Relaxed point defects in Sr2Si5N8 (Cc)

Each is one defect in a periodic cell, named by the atoms that it adds and removes. Nearby atoms may have rearranged, and its site needn't be the most stable one. Unless it was free, the lattice is the bulk crystal's, which may come from another functional.

Sr in place of one N atom (N47Si30Sr13, charge -3), loosely relaxed in r2SCAN:
90
Lattice="-3.7224 0 9.0213 -7.2899 -8.5483 0.0351 7.2899 -8.5483 -0.0351" pbc="T T T"
Sr -0.07 -15.778 0.044
Sr -0.154 -9.981 0.027
Si 3.483 -11.337 0.51
Si 3.519 -5.692 0.491
Si -3.751 -8.533 0.605
Si -2.581 -11.503 1.113
Si 4.651 -8.571 1.099
Si -2.7 -5.688 1.111
N -3.475 -10.062 1.514
N 3.624 -9.903 1.489
N 3.697 -7.131 1.496
N -3.578 -12.858 1.558
N -3.646 -7.051 1.567
N -3.533 -4.181 1.559
Sr 0.929 -7.04 1.751
N -1.191 -5.66 1.906
Sr 1.04 -12.844 1.971
N -1.118 -11.464 1.971
N 6.072 -8.529 1.973
Sr -6.304 -9.836 2.268
N 0.924 -3.879 2.345
N -6.422 -6.739 2.446
N 0.891 -9.518 2.47
Si -4.754 -12.674 2.834
Si 2.546 -9.752 2.85
Si -4.795 -6.965 3.042
Si -0.46 -4.607 3.081
Si -0.536 -15.983 3.205
Si -0.436 -10.409 3.173
Si -3.354 -9.845 3.222
Si 3.88 -6.911 3.237
Si -3.324 -4.011 3.297
N -4.311 -8.53 3.575
N 2.75 -5.661 3.68
N -1.873 -15.049 3.775
N 2.904 -11.231 3.76
N -4.107 -5.478 3.848
N -1.723 -3.663 3.777
N -4.145 -11.382 3.878
N -1.783 -9.592 3.904
N 3.168 -8.435 3.876
Sr -1.894 -7.01 4.086
N 0.101 -5.671 4.32
Sr -1.888 -12.733 4.433
N 0.227 -11.457 4.357
N -7.267 -8.393 4.518
Sr -1.848 -1.292 4.574
Si 1.616 -5.795 4.992
Si 1.75 -11.4 5.056
Si -6.088 -7.415 5.421
Si -4.592 -11.49 5.623
Si 2.809 -8.53 5.616
Si -4.528 -5.737 5.677
Sr -3.607 -8.784 5.956
N 1.743 -7.217 5.975
N -5.322 -13.013 6.08
N -5.619 -10.279 6.075
N 1.901 -9.96 6.058
N -2.832 -5.808 6.211
N -5.293 -4.156 6.166
Sr -0.859 -4.29 6.339
Sr -0.753 -10.156 6.434
N -3.089 -11.342 6.457
N 4.218 -8.559 6.511
Sr -8.478 -6.976 6.788
N -0.958 -13.036 6.869
N -0.964 -7.663 6.996
N -8.309 -10.431 7.085
Si 0.665 -7.368 7.345
Si -6.588 -4.443 7.321
Si -6.634 -10.167 7.391
Si -5.367 -7.163 7.524
Si -2.308 -6.707 7.582
Si -2.361 -12.373 7.651
Si -5.2 -13.091 7.821
Si 2.069 -10.167 7.807
Si -2.352 -1.062 7.76
N 0.936 -11.431 8.245
N -3.596 -13.386 8.328
N -3.683 -7.563 8.255
N 1.002 -5.859 8.256
N -5.993 -11.609 8.428
N -6.295 -8.681 8.361
N 1.304 -8.654 8.389
N -6.159 -5.735 8.424
N -3.679 -1.931 8.43
N -1.715 -5.638 8.8
Sr -3.833 -4.344 8.846
N -1.792 -11.338 8.895
N -9.049 -8.559 9.018

Sr in place of one N atom (N47Si30Sr13, charge +2, atomic moments summing to 0.5 μB), loosely relaxed in r2SCAN:
90
Lattice="-3.7224 0 9.0213 -7.2899 -8.5483 0.0351 7.2899 -8.5483 -0.0351" pbc="T T T"
Sr -0.079 -9.931 0.15
Si 3.497 -11.352 0.562
Si -3.82 -8.525 0.595
Si 3.558 -5.663 0.552
Si -2.622 -11.407 1.147
Si 4.641 -8.558 1.086
Si -2.664 -5.708 1.132
N 3.655 -9.921 1.546
N 3.749 -7.097 1.544
N -3.598 -12.779 1.564
N -3.55 -9.96 1.587
N -3.612 -7.103 1.609
N -3.566 -4.255 1.584
Sr 0.911 -12.792 1.923
Sr -6.404 -9.937 1.897
N 6.108 -8.521 1.877
N -1.163 -5.693 1.91
N -1.18 -11.355 2.013
Sr 1.044 -7.006 1.992
N 0.907 -3.874 2.367
N 0.863 -9.507 2.518
N -6.405 -6.728 2.484
Si -4.763 -12.632 2.859
Si 2.519 -9.765 2.867
Si -4.785 -6.939 2.899
Si -0.524 -16.04 3.122
Si -0.459 -4.626 3.108
Si -0.497 -10.337 3.242
Si -3.424 -9.799 3.303
Si 3.932 -6.907 3.284
Si -3.397 -4.08 3.321
N 2.844 -5.592 3.742
N -1.791 -15.12 3.843
N 2.829 -11.303 3.754
N -4.501 -8.473 3.837
N -4.197 -11.303 3.909
N 3.143 -8.428 3.87
N -4.171 -5.602 3.924
N -1.806 -3.826 3.857
N -1.868 -9.487 3.955
Sr -1.819 -6.97 4.145
N 0.171 -5.677 4.326
Sr -1.934 -12.729 4.445
N 0.132 -11.389 4.439
N -7.292 -8.568 4.388
Sr -1.958 -1.405 4.445
Si -5.806 -8.595 5.039
Si 1.679 -5.72 5.038
Si 1.683 -11.436 5.063
Si -4.555 -11.405 5.637
Si 2.835 -8.526 5.611
Si -4.508 -5.726 5.658
N -5.541 -10.007 6.049
N 1.883 -7.134 6.032
N -5.397 -12.849 6.104
N 1.949 -10.003 6.07
N -5.431 -7.198 6.088
N -5.453 -4.327 6.103
Sr -3.217 -8.769 6.202
N 4.286 -8.55 6.438
Sr -0.932 -4.358 6.368
N -3.092 -11.264 6.503
Sr -8.266 -7.1 6.457
N -3.045 -5.913 6.48
Sr -0.648 -10.116 6.559
N -0.846 -7.486 6.801
N -0.994 -13.107 6.921
N -8.283 -10.436 6.995
Si 0.75 -7.292 7.334
Si -6.665 -10.181 7.411
Si -6.649 -4.428 7.395
Si -2.369 -12.35 7.685
Si -2.155 -6.779 7.71
Si -2.333 -1.046 7.677
Si 2.094 -10.169 7.82
Si -5.225 -12.999 7.852
Si -5.336 -7.312 7.898
N 0.974 -11.472 8.288
N -6.405 -8.667 8.303
N 1.001 -5.784 8.276
N -3.643 -13.281 8.377
N -5.99 -11.48 8.437
N 1.258 -8.659 8.362
N -6.138 -5.788 8.409
N -3.638 -1.933 8.398
Sr -3.769 -15.709 8.936
N -1.758 -11.309 8.908
N -9.058 -8.537 8.946
N -1.71 -5.674 8.903
Sr -3.788 -4.35 8.896

Sr in place of one N atom (N47Si30Sr13, charge +4, atomic moments summing to 0.4 μB), loosely relaxed in r2SCAN:
90
Lattice="-3.7224 0 9.0213 -7.2899 -8.5483 0.0351 7.2899 -8.5483 -0.0351" pbc="T T T"
Sr -0.09 -10.054 0.169
Si 3.508 -11.358 0.564
Si -3.797 -8.52 0.617
Si 3.555 -5.682 0.582
Si 4.648 -8.573 1.102
Si -2.646 -11.422 1.152
Si -2.657 -5.709 1.151
N -3.629 -12.788 1.563
N -3.562 -9.966 1.589
N 3.656 -9.931 1.55
N -3.582 -7.112 1.634
N 3.749 -7.11 1.552
N -3.562 -4.267 1.577
Sr 0.909 -12.814 1.948
Sr -6.388 -9.927 1.882
N 6.109 -8.543 1.902
N -1.146 -5.702 1.901
N -1.204 -11.373 2.021
Sr 1.065 -7.022 2.118
N 0.898 -3.866 2.385
N 0.849 -9.527 2.496
N -6.398 -6.746 2.472
Si -4.776 -12.638 2.876
Si 2.507 -9.776 2.858
Si -4.786 -6.947 2.897
Si -0.52 -16.039 3.123
Si -0.465 -4.622 3.111
Si -0.502 -10.353 3.243
Si -3.422 -9.818 3.306
Si 3.922 -6.913 3.294
Si -3.4 -4.067 3.308
N 2.825 -11.306 3.747
N -1.799 -15.125 3.837
N -4.484 -8.476 3.849
N 2.822 -5.604 3.757
N -1.81 -3.806 3.837
N -4.197 -11.313 3.915
N 3.107 -8.425 3.865
N -4.17 -5.6 3.914
N -1.869 -9.5 3.964
Sr -1.84 -6.989 4.047
Sr -1.936 -12.735 4.433
N 0.138 -11.409 4.429
N -7.286 -8.536 4.414
N 0.135 -5.672 4.353
Sr -1.978 -1.358 4.374
Si -5.794 -8.622 5.026
Si 1.687 -11.436 5.055
Si 1.652 -5.726 5.055
Si -4.539 -11.418 5.644
Si 2.803 -8.532 5.607
Si -4.515 -5.697 5.623
N 1.802 -7.164 6.029
N -5.409 -12.848 6.109
N -5.507 -10.001 6.061
N 1.946 -10.018 6.075
N -5.388 -7.199 6.082
N -5.446 -4.329 6.104
Sr -3.161 -8.792 6.172
Sr -0.888 -4.174 6.243
N 4.256 -8.527 6.428
Sr -8.344 -7.08 6.386
N -3.036 -5.886 6.447
N -3.081 -11.276 6.512
Sr -0.635 -10.19 6.55
N -0.976 -13.115 6.936
N -0.923 -7.609 6.937
N -8.24 -10.341 6.964
Si -6.629 -10.174 7.414
Si 0.738 -7.328 7.377
Si -6.637 -4.416 7.395
Si -2.033 -6.544 7.589
Si -2.367 -12.37 7.693
Si -2.315 -1.004 7.655
Si 2.118 -10.168 7.823
Si -5.489 -7.272 7.806
Si -5.247 -13.009 7.854
N 1.003 -11.481 8.3
N 0.941 -5.786 8.259
N -3.664 -13.276 8.388
N -6.011 -11.487 8.44
N -6.291 -8.67 8.366
N 1.273 -8.67 8.38
N -6.106 -5.79 8.418
N -3.602 -1.903 8.396
N -1.743 -11.319 8.903
N -8.997 -8.484 8.898
Sr -3.754 -15.709 8.952
N -1.762 -5.72 8.974
Sr -3.785 -4.286 8.961

Sr in place of one N atom (N47Si30Sr13, charge -2, atomic moments summing to 0.4 μB), loosely relaxed in r2SCAN:
90
Lattice="-3.7224 0 9.0213 -7.2899 -8.5483 0.0351 7.2899 -8.5483 -0.0351" pbc="T T T"
Sr -0.078 -15.777 0.048
Sr -0.146 -10.01 0.036
Si 3.495 -11.335 0.496
Si 3.509 -5.691 0.493
Si -3.766 -8.547 0.592
Si -2.597 -11.498 1.123
Si 4.662 -8.571 1.112
Si -2.668 -5.68 1.094
N -3.497 -10.049 1.526
N 3.637 -9.908 1.489
N 3.708 -7.125 1.504
N -3.635 -7.046 1.504
N -3.508 -4.183 1.534
N -3.596 -12.852 1.558
Sr 0.945 -7.045 1.788
N -1.183 -5.668 1.917
Sr 1.033 -12.819 1.959
N -1.134 -11.457 1.976
N 6.083 -8.525 2.002
Sr -6.306 -9.84 2.252
N -6.403 -6.72 2.441
N 0.919 -3.877 2.355
N 0.892 -9.528 2.467
Si -4.758 -12.666 2.846
Si 2.549 -9.757 2.845
Si -4.756 -6.954 2.917
Si -0.458 -4.611 3.095
Si -0.51 -15.964 3.219
Si -0.442 -10.406 3.175
Si -3.367 -9.818 3.232
Si 3.888 -6.908 3.246
Si -3.315 -4.003 3.269
N -4.3 -8.466 3.587
N 2.899 -11.245 3.745
N 2.761 -5.651 3.697
N -1.863 -15.056 3.801
N -4.096 -5.491 3.788
N -1.727 -3.668 3.785
N -4.164 -11.354 3.881
N -1.79 -9.587 3.908
N 3.166 -8.437 3.871
Sr -1.88 -7.029 4.081
N 0.102 -5.677 4.33
Sr -1.9 -12.723 4.422
N 0.222 -11.458 4.356
N -7.2 -8.342 4.548
Sr -1.805 -1.271 4.567
Si 1.749 -11.413 5.047
Si 1.619 -5.792 5.006
Si -6.119 -7.32 5.505
Si -4.519 -5.721 5.548
Si -4.593 -11.477 5.629
Si 2.804 -8.543 5.608
Sr -3.601 -8.77 5.958
N 1.744 -7.223 5.984
N -5.343 -12.993 6.084
N -5.593 -10.242 6.098
N 1.905 -9.979 6.056
N -5.292 -4.202 6.135
N -2.907 -5.864 6.216
Sr -0.898 -4.317 6.341
Sr -0.745 -10.16 6.432
N -3.084 -11.337 6.452
N 4.218 -8.585 6.493
Sr -8.569 -6.933 6.769
N -0.953 -13.031 6.876
N -0.982 -7.659 7
N -8.304 -10.448 7.087
Si -6.582 -4.455 7.308
Si -6.632 -10.201 7.394
Si 0.656 -7.37 7.351
Si -2.36 -12.367 7.649
Si -2.336 -6.725 7.597
Si -5.408 -7.274 7.655
Si -2.353 -1.073 7.749
Si -5.208 -13.09 7.824
Si 2.074 -10.17 7.806
N 0.95 -11.448 8.229
N -3.597 -13.385 8.319
N -3.713 -7.58 8.276
N 0.991 -5.856 8.255
N -6 -11.609 8.438
N -6.292 -8.713 8.379
N 1.305 -8.658 8.395
N -6.097 -5.746 8.405
N -3.677 -1.928 8.439
N -1.732 -5.651 8.798
N -1.783 -11.336 8.894
Sr -3.814 -4.324 8.885
N -9.051 -8.557 8.998

Si in place of one N atom (N47Si31Sr12, charge +1), loosely relaxed in r2SCAN:
90
Lattice="-3.7224 0 9.0213 -7.2899 -8.5483 0.0351 7.2899 -8.5483 -0.0351" pbc="T T T"
Sr -0.089 -10.242 0.041
Si 3.505 -11.376 0.537
Si 3.399 -5.755 0.51
Si -3.773 -8.52 0.577
Si -2.688 -11.455 1.131
Si 4.641 -8.564 1.087
Si -2.634 -5.697 1.143
N -3.777 -12.8 1.436
N 3.661 -9.942 1.518
N -3.534 -9.96 1.577
N -3.599 -7.09 1.574
N 3.741 -7.105 1.551
N -3.507 -4.24 1.59
Sr -6.353 -9.917 1.905
N 6.097 -8.558 1.918
N -1.143 -5.721 1.94
Sr 0.941 -12.829 1.959
N -1.252 -11.512 2.024
N -6.395 -6.765 2.419
N 0.881 -3.847 2.383
N 0.893 -9.707 2.499
Sr 1.001 -7.229 2.518
Si 2.54 -9.84 2.85
Si -4.791 -12.623 2.853
Si -4.774 -6.951 2.86
Si -0.474 -16.066 3.14
Si -0.463 -4.639 3.116
Si -0.507 -10.447 3.201
Si -3.379 -9.783 3.319
Si 3.948 -6.908 3.279
Si -3.373 -4.067 3.321
N 2.86 -5.578 3.748
N 2.864 -11.307 3.797
N -4.439 -8.444 3.799
N 3.115 -8.432 3.84
N -1.783 -3.781 3.837
N -1.774 -15.174 3.857
N -4.174 -11.297 3.891
N -1.797 -9.505 3.868
N -4.218 -5.574 3.858
Sr -1.937 -7.043 4.19
N 0.11 -11.465 4.44
N -7.152 -8.539 4.414
N 0.174 -5.652 4.367
Sr -1.904 -1.351 4.396
Sr -1.942 -12.778 4.481
Si 1.653 -11.412 5.071
Si -5.627 -8.561 5.087
Si 1.701 -5.659 5.069
Si -4.488 -11.352 5.649
Si 2.843 -8.518 5.591
Si -4.494 -5.664 5.598
N 1.887 -9.945 6.04
N 1.97 -7.078 6.044
N -5.407 -12.793 6.102
N -5.475 -9.987 6.073
N -5.376 -7.114 6.101
N -5.444 -4.294 6.109
N -2.947 -5.679 6.273
Sr -0.876 -4.231 6.258
Sr -0.965 -9.963 6.441
N 4.303 -8.566 6.391
Sr -8.217 -7.158 6.431
N -3.041 -11.383 6.483
N -0.728 -7.441 6.554
N -0.996 -13.221 6.914
N -8.24 -10.363 6.967
Si -2.109 -6.798 7.224
Si 0.771 -7.272 7.279
Si -6.615 -10.138 7.388
Si -6.665 -4.413 7.372
Si -2.327 -1.037 7.649
Si -2.363 -12.453 7.665
Si -5.283 -13.001 7.844
Si 2.04 -10.146 7.78
Si -5.342 -7.205 7.853
N 0.942 -11.449 8.243
N 0.855 -5.755 8.227
N -6.312 -8.617 8.297
N -3.706 -13.309 8.384
N -6.041 -11.484 8.424
N 1.248 -8.612 8.36
N -6.118 -5.731 8.421
N -3.666 -1.895 8.358
N -1.908 -6.029 8.83
Sr -3.76 -15.731 8.936
N -1.751 -11.466 8.928
N -9.016 -8.534 8.912
Si -3.257 -7.523 8.869
Sr -3.766 -4.328 8.903

Si in place of one N atom (N47Si31Sr12, charge +3), loosely relaxed in r2SCAN:
90
Lattice="-3.7224 0 9.0213 -7.2899 -8.5483 0.0351 7.2899 -8.5483 -0.0351" pbc="T T T"
Sr -0.014 -9.958 0.026
N 1.705 -5.995 0.038
Si 3.522 -11.38 0.487
Si -3.714 -8.508 0.554
Si 3.407 -5.744 0.558
Si 0.298 -6.865 0.909
Si -2.608 -5.705 1.037
Si -2.676 -11.454 1.085
Si 4.676 -8.569 1.065
N -3.777 -12.779 1.416
N 3.713 -9.969 1.483
N -3.485 -9.947 1.542
N 3.813 -7.109 1.508
N -3.477 -4.281 1.525
N -3.522 -7.078 1.575
N -0.944 -5.721 1.658
Sr 0.926 -12.844 1.815
Sr -6.289 -9.876 1.898
N 6.137 -8.593 1.881
N -1.265 -11.586 1.988
N 0.946 -9.937 2.383
N -6.376 -6.772 2.39
N 0.906 -3.789 2.396
Si -4.767 -12.613 2.843
Si 2.583 -9.9 2.779
Si -4.76 -6.953 2.829
Si -0.474 -16.076 3.105
Si -0.5 -10.576 3.123
Si -0.38 -4.671 3.055
Si 3.894 -6.934 3.236
Si -3.308 -9.772 3.276
Si -3.386 -4.105 3.268
Sr 0.55 -7.949 3.669
N 2.856 -5.578 3.736
N -1.779 -3.92 3.726
N -1.811 -15.246 3.832
N 2.905 -11.338 3.778
N -1.681 -9.428 3.757
N 3.077 -8.475 3.811
N -4.389 -8.447 3.766
N -4.107 -11.285 3.865
N -4.203 -5.593 3.876
Sr -1.874 -1.379 4.316
N 0.098 -11.487 4.432
N -7.124 -8.539 4.378
Sr -2.123 -6.97 4.396
N 0.135 -5.644 4.37
Sr -1.944 -12.864 4.461
Si 1.66 -11.424 5.019
Si -5.601 -8.587 5.035
Si 1.696 -5.633 5.038
Si -4.462 -11.348 5.612
Si 2.859 -8.524 5.579
Si -4.539 -5.64 5.604
N -5.447 -9.987 6.042
N 1.882 -9.946 5.99
N 1.785 -7.147 5.962
N -5.405 -12.786 6.07
N -5.305 -7.151 6.068
N -5.467 -4.284 6.073
Sr -0.865 -4.185 6.218
Sr -0.935 -10.08 6.429
N 4.315 -8.499 6.356
Sr -8.188 -7.155 6.378
N -3.025 -11.382 6.453
N -3.054 -5.611 6.461
N -1.007 -7.508 6.819
N -0.991 -13.228 6.934
N -8.218 -10.323 6.933
Si 0.648 -7.284 7.303
Si -6.659 -4.418 7.337
Si -6.58 -10.135 7.36
Si -2.293 -6.669 7.509
Si -2.382 -12.446 7.65
Si -9.582 -9.516 7.648
Si 2.029 -10.1 7.74
Si -5.292 -12.992 7.816
Si -5.275 -7.252 7.8
N 0.98 -11.456 8.212
N 0.75 -5.727 8.161
N -3.717 -13.333 8.343
N -6.225 -8.624 8.295
N 1.222 -8.607 8.326
N -6.043 -5.768 8.341
N -3.667 -1.762 8.323
N -6.008 -11.466 8.393
Sr -3.761 -4.106 8.765
Sr -3.752 -15.75 8.91
N -1.743 -11.413 8.87
N -8.945 -8.48 8.868

Si in place of one N atom (N47Si31Sr12, charge +5), loosely relaxed in r2SCAN:
90
Lattice="-3.7224 0 9.0213 -7.2899 -8.5483 0.0351 7.2899 -8.5483 -0.0351" pbc="T T T"
Sr -0.025 -10.129 0.214
Si -5.003 -6.517 0.29
Si -3.548 -8.547 0.496
Si 3.452 -5.672 0.519
Si 3.485 -11.307 0.618
Si 4.555 -8.536 1.048
Si -2.465 -5.449 1.049
Si -2.643 -11.436 1.143
N -3.553 -6.91 1.305
N -3.685 -12.759 1.524
N -3.518 -9.906 1.533
N 3.716 -7.083 1.535
N 3.648 -9.909 1.617
N 6.124 -8.525 1.697
N -3.561 -4.204 1.651
Sr -6.293 -9.88 1.838
Sr 0.957 -7.123 1.938
N -6.074 -6.674 1.88
N -1.052 -5.62 1.856
Sr 0.894 -12.696 2.102
N -1.259 -11.398 2.088
N 0.9 -3.75 2.446
N 0.873 -9.628 2.536
Si -4.619 -6.857 2.839
Si -0.527 -16.058 2.892
Si -4.777 -12.588 2.883
Si 2.506 -9.79 2.937
Si -0.433 -4.606 3.138
Si 3.901 -6.89 3.247
Si -0.51 -10.345 3.286
Si -3.324 -9.75 3.298
Si -3.406 -4.042 3.393
N -1.728 -15.152 3.7
N -4.362 -8.369 3.66
N 2.885 -5.547 3.776
N 2.793 -11.318 3.872
N -4.14 -11.23 3.91
N -1.801 -9.414 3.917
N 3.119 -8.4 3.858
N -4.254 -5.563 3.94
N -1.804 -3.821 3.878
N -7.037 -8.478 4.099
Sr -1.984 -12.749 4.245
N 0.178 -5.676 4.331
Sr -1.888 -1.367 4.293
Sr -1.871 -6.999 4.448
N 0.051 -11.43 4.509
Si -5.577 -8.557 4.881
Si 1.68 -5.685 5.05
Si 1.576 -11.436 5.181
Si 2.799 -8.498 5.575
Si -4.358 -11.428 5.665
Si -4.565 -5.683 5.721
N -5.384 -7.22 6.004
N -5.407 -12.776 6.109
N 1.913 -9.97 6.088
N -5.285 -9.863 6.125
Sr -8.122 -7.113 6.112
N 1.847 -7.117 6.063
N -5.686 -4.421 6.244
N 4.323 -8.427 6.306
Sr -0.951 -4.309 6.34
N -2.868 -11.693 6.432
Sr -1.037 -9.922 6.539
N -3.123 -5.63 6.536
N -0.978 -7.389 6.756
N -8.216 -10.271 6.958
Si -4.866 -8.147 7.338
Si 0.591 -7.256 7.27
Si -6.59 -10.219 7.384
Si -9.603 -9.431 7.567
Si -2.326 -6.748 7.597
Si 2.014 -10.103 7.816
Si -6.523 -4.558 7.818
Si -5.304 -13.015 7.856
Si -2.418 -12.537 7.872
N -1.049 -13.83 7.96
N -3.435 -7.968 8.1
N 0.896 -5.776 8.233
N -6.144 -8.756 8.284
N 1.08 -8.644 8.325
N -6.02 -11.5 8.429
N 0.967 -11.436 8.357
N -3.623 -1.649 8.374
N -3.771 -13.316 8.545
Sr -4.087 -15.79 8.625
N -8.812 -8.181 8.728
N -1.735 -11.366 8.906
N -1.81 -5.792 8.913
Sr -3.602 -4.178 8.91

Si in place of one N atom (N47Si31Sr12, charge -1), loosely relaxed in r2SCAN:
90
Lattice="-3.7224 0 9.0213 -7.2899 -8.5483 0.0351 7.2899 -8.5483 -0.0351" pbc="T T T"
Sr -0.098 -10.42 0.095
Si 3.528 -11.389 0.539
Si 3.56 -5.615 0.495
Si -3.837 -8.535 0.57
Si 4.615 -8.553 1.066
Si -2.636 -5.731 1.12
Si -2.658 -11.428 1.176
N 3.658 -9.945 1.524
N -3.652 -7.092 1.546
N 3.693 -7.085 1.507
N -3.593 -12.803 1.608
N -3.524 -9.949 1.591
N -3.511 -4.257 1.585
Sr -6.405 -9.968 1.92
N 6.081 -8.534 1.884
Sr 0.975 -12.81 2.009
N -1.18 -5.733 1.959
N -1.229 -11.473 2.074
Sr 0.973 -7.157 2.141
N 0.915 -3.899 2.372
N 0.889 -9.655 2.526
N -6.41 -6.738 2.453
Si -4.757 -12.638 2.877
Si 2.53 -9.822 2.859
Si -4.778 -6.948 2.871
Si -0.494 -16.075 3.129
Si -0.462 -4.663 3.106
Si -0.504 -10.395 3.239
Si -3.386 -9.769 3.336
Si 3.915 -6.911 3.254
Si -3.358 -4.077 3.318
N -1.798 -15.186 3.838
N 2.849 -11.318 3.786
N -4.467 -8.45 3.793
N 3.126 -8.437 3.843
N 2.86 -5.591 3.763
N -1.764 -3.758 3.811
N -4.191 -11.283 3.905
N -1.813 -9.473 3.899
N -4.201 -5.579 3.862
N 0.176 -5.693 4.328
Sr -1.945 -12.763 4.448
N -7.183 -8.587 4.375
Sr -1.918 -7.029 4.366
Sr -1.931 -1.365 4.423
N 0.094 -11.434 4.46
Si 1.684 -5.704 5.048
Si 1.637 -11.412 5.078
Si -5.663 -8.573 5.074
Si 2.829 -8.524 5.594
Si -4.498 -5.663 5.615
Si -4.5 -11.364 5.653
N 1.891 -9.957 6.04
N -5.471 -7.094 6.033
N 1.956 -7.101 6.041
N -5.396 -12.832 6.107
N -5.536 -10.025 6.053
N -5.473 -4.297 6.091
N -2.977 -5.598 6.312
Sr -0.852 -4.229 6.287
N 4.279 -8.573 6.42
Sr -8.221 -7.185 6.43
N -3.033 -11.423 6.452
Sr -1.079 -9.819 6.559
N -0.736 -7.27 6.705
N -0.979 -13.266 6.899
N -8.29 -10.381 6.964
Si 0.801 -7.244 7.329
Si -6.664 -10.157 7.389
Si -6.65 -4.459 7.374
Si -2.09 -6.529 7.478
Si -2.31 -12.458 7.636
Si -2.37 -1.072 7.673
Si -5.219 -13.017 7.848
Si 2.028 -10.179 7.778
Si -5.34 -7.343 7.796
N 0.951 -11.486 8.245
N -6.487 -8.622 8.232
N 1.232 -8.652 8.349
N -3.637 -13.267 8.399
N -6.06 -11.514 8.438
Si -3.361 -7.936 8.449
N -6.1 -5.797 8.401
N 1.142 -5.834 8.36
N -3.694 -1.956 8.353
N -1.519 -5.349 8.605
Sr -3.767 -15.703 8.946
N -1.703 -11.465 8.892
Sr -3.762 -4.431 8.887
N -9.109 -8.609 8.986

Si in place of one N atom (N47Si31Sr12, charge -3), loosely relaxed in r2SCAN:
90
Lattice="-3.7224 0 9.0213 -7.2899 -8.5483 0.0351 7.2899 -8.5483 -0.0351" pbc="T T T"
Sr -0.038 -10.281 0.138
Si 3.526 -11.381 0.536
Si 3.499 -5.673 0.516
Si -3.82 -8.54 0.592
Si 4.619 -8.543 1.059
Si -2.617 -5.733 1.1
Si -2.641 -11.439 1.151
N -3.642 -12.796 1.535
N 3.648 -9.923 1.508
N -3.679 -7.063 1.545
N 3.713 -7.1 1.534
N -3.508 -9.974 1.583
N -3.496 -4.232 1.584
Sr 0.823 -7.168 1.701
N 6.092 -8.52 1.84
N -1.166 -5.638 1.935
Sr 0.999 -12.824 1.995
Sr -6.393 -9.946 1.981
N -1.22 -11.504 2.066
N 0.932 -3.868 2.382
N 0.895 -9.631 2.478
N -6.427 -6.726 2.452
Si -4.745 -12.633 2.867
Si 2.537 -9.793 2.856
Si -4.79 -6.928 2.899
Si -0.498 -16.096 3.131
Si -0.436 -4.65 3.104
Si -0.497 -10.392 3.209
Si -3.379 -9.778 3.319
Si 3.904 -6.92 3.268
Si -3.333 -4.067 3.315
N -4.491 -8.493 3.7
N -1.804 -15.215 3.845
N 2.861 -11.293 3.777
N -1.796 -9.475 3.85
N 2.886 -5.573 3.763
N -1.74 -3.752 3.837
N -4.151 -11.302 3.894
N 3.135 -8.439 3.863
N -4.145 -5.548 3.857
N -7.19 -8.702 4.288
N 0.189 -5.713 4.298
N 0.125 -11.408 4.431
Sr -1.944 -7.055 4.381
Sr -1.901 -12.808 4.473
Sr -1.942 -1.378 4.487
Si -5.669 -8.529 5.025
Si 1.688 -5.706 5.025
Si 1.661 -11.391 5.078
Si -4.502 -11.367 5.638
Si 2.857 -8.5 5.61
Si -4.546 -5.68 5.619
N -5.653 -6.96 5.661
N -5.593 -10.058 5.991
N 1.9 -9.924 6.036
N -5.404 -12.838 6.099
N 1.976 -7.08 6.054
N -5.455 -4.243 6.099
Sr -0.874 -4.311 6.297
N -3.02 -11.493 6.412
N 4.309 -8.545 6.439
N -3.038 -5.484 6.416
Sr -1.042 -9.832 6.464
Sr -8.043 -7.18 6.512
N -0.73 -7.178 6.666
N -0.962 -13.263 6.934
N -8.309 -10.441 7.023
Si -3.501 -8.383 7.146
Si 0.784 -7.207 7.309
Si -6.66 -10.163 7.373
Si -6.615 -4.469 7.38
Si -2.196 -6.662 7.453
Si -2.318 -12.462 7.646
Si -2.363 -1.054 7.696
Si -5.225 -13 7.844
Si 2.005 -10.143 7.773
N 0.938 -11.45 8.237
N -6.505 -8.664 8.24
N 1.21 -8.613 8.334
N 1.05 -5.778 8.338
N -3.651 -13.281 8.404
N -6.013 -11.497 8.43
N -6.035 -5.769 8.411
N -3.72 -1.891 8.365
Si -5.092 -7.569 8.507
N -1.727 -5.688 8.818
Sr -3.789 -4.33 8.794
Sr -3.769 -15.707 8.943
N -1.718 -11.473 8.91
N -9.099 -8.603 9.013
